Relaxed surfaces of TePb5S4 (I4/m)

Miller indices refer to the conventional cell with roughly a = 9.6 Å, c = 6.1 Å. A slab's termination, or an adsorbate's site, needn't be the most stable one. Unless it was free, the lattice is the bulk crystal's, which may come from another functional.

A (001) slab (20 Pb, 16 S and 4 Te atoms), relaxed in r2SCAN with the first 20 atoms held:
40
Lattice="9.6181 0 0 0 9.6181 0 0 0 23.6167" pbc="T T F"
Te 0 0 10.276
Pb 6.602 1.079 10.276
S 3.775 1.952 10.276
Pb 1.079 3.016 10.276
S 7.666 3.775 10.276
Pb 4.809 4.809 10.276
S 1.952 5.843 10.276
Pb 8.54 6.602 10.276
S 5.843 7.666 10.276
Pb 3.016 8.54 10.276
Pb 0 0 13.341
S 6.761 1.034 13.341
Pb 3.73 1.793 13.341
S 1.034 2.857 13.341
Pb 7.825 3.73 13.341
Te 4.809 4.809 13.341
Pb 1.793 5.888 13.341
S 8.584 6.761 13.341
Pb 5.888 7.825 13.341
S 2.857 8.584 13.341
Te 4.809 4.809 7.019
Pb 0 0 7.252
S 6.804 1.029 7.502
Pb 3.706 1.838 7.485
S 1.029 2.814 7.502
Pb 7.78 3.706 7.485
Pb 1.838 5.912 7.485
S 8.589 6.804 7.502
Pb 5.912 7.78 7.485
S 2.814 8.589 7.502
Pb 6.647 1.103 16.132
S 3.78 1.995 16.115
Pb 1.103 2.971 16.132
S 7.623 3.78 16.115
S 1.995 5.838 16.115
Pb 8.515 6.647 16.132
S 5.838 7.623 16.115
Pb 2.971 8.515 16.132
Pb 4.809 4.809 16.365
Te 0 0 16.597

A (310) slab (20 Pb, 16 S and 4 Te atoms), relaxed in r2SCAN with the first 20 atoms held:
40
Lattice="6.1312 0 0 3.0656 15.2075 0 0 0 23.8666" pbc="T T F"
S 3.066 3.037 10.335
Pb 6.131 3.203 10.343
Pb 6.131 9.055 10.251
Te 0 0 10.413
Pb 3.066 0 10.413
S 6.131 6.16 10.408
S 3.066 9.047 10.417
Pb 3.066 12.005 10.482
S 6.131 12.171 10.49
Pb 3.066 6.152 10.574
Pb 3.066 2.972 13.293
S 3.066 0.077 13.45
S 3.066 12.161 13.377
Pb 6.131 12.327 13.385
S 6.131 2.964 13.459
Pb 6.131 5.922 13.523
S 3.066 6.088 13.531
Pb 3.066 9.124 13.454
Te 6.131 9.124 13.454
Pb 6.131 0.069 13.615
Te 3.066 6.118 7.323
Pb 3.066 15.022 7.4
S 6.131 9.245 7.536
Pb 3.066 2.825 7.585
S 6.131 3.098 7.618
Pb 6.131 5.936 7.611
Pb 3.066 9.205 7.599
S 3.066 12.242 7.635
S 6.131 15.176 7.619
Pb 6.131 12.121 7.692
S 6.131 6.027 16.248
S 3.066 9.156 16.248
S 6.131 12.09 16.231
Pb 3.066 12.211 16.175
Pb 6.131 3.188 16.256
Pb 3.066 6.3 16.281
S 3.066 15.086 16.331
Pb 6.131 15.127 16.267
Te 3.066 3.007 16.544
Pb 6.131 9.31 16.467

A (100) slab (30 Pb, 24 S and 6 Te atoms), relaxed in r2SCAN:
60
Lattice="6.1312 0 0 0 19.2361 0 0 0 28.8471" pbc="T T F"
Te 0 0.119 7.07
Pb 3.066 18.98 7.495
S 3.066 6.637 8.276
Pb 0 6.567 8.36
Pb 0 16.431 8.406
S 3.066 16.409 8.446
Pb 3.066 4.018 8.919
S 0 4.008 9.148
Pb 3.066 13.47 9.226
S 0 13.513 9.355
S 3.066 0.908 9.973
Pb 0 1.036 9.961
Pb 0 10.809 10.135
S 3.066 10.74 10.258
Pb 3.066 7.808 10.784
S 0 7.623 10.887
S 0 17.376 10.978
Pb 3.066 17.489 11.056
Te 3.066 4.748 11.902
Pb 0 4.684 11.973
Pb 0 14.338 12.041
Te 3.066 14.407 12.098
S 0 11.437 12.757
Pb 3.066 11.282 12.949
Pb 3.066 1.788 13.144
S 0 1.948 13.126
Pb 0 8.455 13.677
S 3.066 8.503 13.878
Pb 0 18.172 13.904
S 3.066 18.212 14.087
S 0 5.833 14.76
Pb 3.066 5.873 14.943
S 0 15.543 14.969
Pb 3.066 15.59 15.17
S 3.066 2.861 15.721
Pb 0 3.021 15.703
Pb 0 12.763 15.898
S 3.066 12.608 16.09
Te 0 9.638 16.749
Pb 3.066 9.707 16.806
Te 0 0.062 16.945
Pb 3.066 0.125 16.874
Pb 0 6.556 17.791
S 3.066 6.669 17.869
S 3.066 16.422 17.96
Pb 0 16.237 18.063
S 0 13.305 18.589
Pb 3.066 13.236 18.712
Pb 3.066 3.773 18.886
S 0 3.901 18.874
S 3.066 10.532 19.493
Pb 0 10.575 19.621
S 3.066 0.801 19.699
Pb 0 0.791 19.928
S 0 7.636 20.401
Pb 3.066 7.615 20.442
Pb 3.066 17.478 20.487
S 0 17.408 20.571
Pb 0 5.065 21.352
Te 3.066 4.69 21.777

A (101) slab (30 Pb, 24 S and 6 Te atoms), relaxed in r2SCAN:
60
Lattice="7.46 0 0 -2.5195 14.7057 0 0 0 29.9301" pbc="T T F"
Pb -0.756 13.668 7.361
S 3.769 0.542 8.037
S 2.526 8.251 7.972
Pb 6.336 2.795 8.449
Pb 4.75 9.742 8.354
S -0.097 11.594 8.962
S 1.235 3.986 9.103
Pb 3.371 5.988 9.179
Te -1.124 7.342 9.353
Te 0.039 0.188 9.532
Pb 2.273 13.119 9.458
Pb 1.297 9.144 10.2
Pb 2.683 1.849 10.313
S 5.193 3.383 10.818
S 3.961 10.624 10.848
Pb 0.068 4.983 11.399
Pb -1.239 12.306 11.444
S 2.549 6.876 11.655
S 1.332 14.1 11.828
Pb 5.031 8.374 12.152
Pb 6.247 1.108 12.439
S 1.181 2.805 13.05
S -0.087 10.236 13.01
Pb 3.66 4.641 13.417
Pb 2.381 11.93 13.424
S 6.13 6.015 14.13
S 4.832 13.47 14.059
Pb 2.31 0.423 14.487
Pb 1.033 7.766 14.466
Te 3.733 9.399 14.929
Te 4.888 2.203 15.001
Pb -1.149 11.179 15.443
Pb 0.128 3.836 15.464
S 2.491 5.587 15.8
S 1.27 12.838 15.871
Pb 4.961 6.961 16.513
Pb 3.72 14.377 16.507
S 1.248 1.366 16.92
S -0.02 8.797 16.88
Pb 2.374 10.494 17.491
Pb 3.59 3.228 17.778
S 4.77 12.208 18.102
S 6.072 4.726 18.275
Pb 1.094 6.619 18.531
Pb -0.119 14.002 18.486
S 4.66 0.978 19.082
S 3.428 8.219 19.112
Pb -1.522 9.753 19.617
Pb -0.136 2.458 19.73
Te 1.122 11.414 20.398
Pb 3.829 13.189 20.472
Te 2.286 4.26 20.577
Pb 5.25 5.614 20.752
S -0.074 7.616 20.827
S 1.258 0.008 20.968
Pb 2.285 8.807 21.481
Pb 3.871 1.86 21.576
S 4.852 11.06 21.893
S 6.095 3.351 21.958
Pb -0.603 12.64 22.569
